Relaxed point defects in InSbS4 (P2/m)

Each is one defect in a periodic cell, named by the atoms that it adds and removes. Nearby atoms may have rearranged, and its site needn't be the most stable one. Unless it was free, the lattice is the bulk crystal's, which may come from another functional.

One In vacancy (In11S48Sb12), relaxed in r2SCAN+rVV10:
71
Lattice="-6.3804 -10.9966 -0.02 6.3804 -10.9966 0.02 -19.1324 0 11.7572" pbc="T T T"
In -0.033 -14.632 0.038
Sb -3.31 -12.792 0.005
Sb 3.031 -9.098 0.011
In -0.04 -18.182 0.056
In -0.019 -11.016 0.096
Sb -3.168 -9.231 0.216
Sb 3.205 -12.901 0.275
S -4.359 -14.668 1.393
S -7.414 -9.297 1.356
S -1.111 -5.369 1.368
S -4.241 -18.26 1.488
S -1.223 -16.471 1.52
S -1.211 -12.842 1.474
S -4.239 -11.001 1.542
S -4.267 -7.343 1.51
S 2.107 -10.84 1.591
S -1.115 -9.111 1.557
S -4.289 -3.805 1.561
S -8.538 -18.321 4.391
S -8.515 -14.648 4.418
S -11.564 -12.838 4.443
S -8.505 -11.028 4.437
S -2.145 -11.017 4.441
S -11.566 -9.173 4.441
S -8.521 -7.372 4.409
S -8.54 -3.672 4.412
S -5.19 -16.496 4.455
S -5.194 -12.825 4.497
S -5.199 -9.196 4.485
S -5.201 -5.522 4.466
Sb -9.528 -20.17 5.889
Sb -9.538 -16.511 5.889
In -12.727 -14.677 5.879
In -6.345 -14.67 5.925
Sb -9.532 -12.845 5.915
In -12.726 -11.007 5.887
Sb -9.54 -9.178 5.9
In -6.344 -7.354 5.92
In -12.728 -7.336 5.859
Sb -9.539 -5.506 5.891
Sb -9.529 -1.845 5.917
In -6.342 -11.011 5.969
S -13.886 -16.52 7.325
S -13.869 -12.851 7.344
S -13.873 -9.155 7.31
S -13.885 -5.513 7.324
S -10.529 -18.35 7.375
S -10.547 -14.688 7.377
S -7.505 -12.846 7.394
S -16.886 -11.005 7.396
S -10.55 -11.001 7.385
S -7.514 -9.172 7.375
S -10.557 -7.349 7.373
S -10.547 -3.682 7.385
S -14.99 -14.788 10.233
S -17.933 -5.647 10.178
S -18.027 -16.494 10.312
S -11.667 -12.804 10.282
S -21.349 -10.945 10.349
S -14.687 -10.779 10.293
S -18.08 -9.197 10.287
S -14.915 -7.271 10.33
S -14.943 -3.646 10.312
S -15.063 -18.444 10.358
S -11.826 -9.275 10.433
S -17.829 -12.795 10.46
In -19.107 -3.783 11.348
S -13.034 -10.553 11.586
Sb -15.962 -16.498 11.764
In -19.186 -7.328 11.753
Sb -15.963 -5.46 11.76
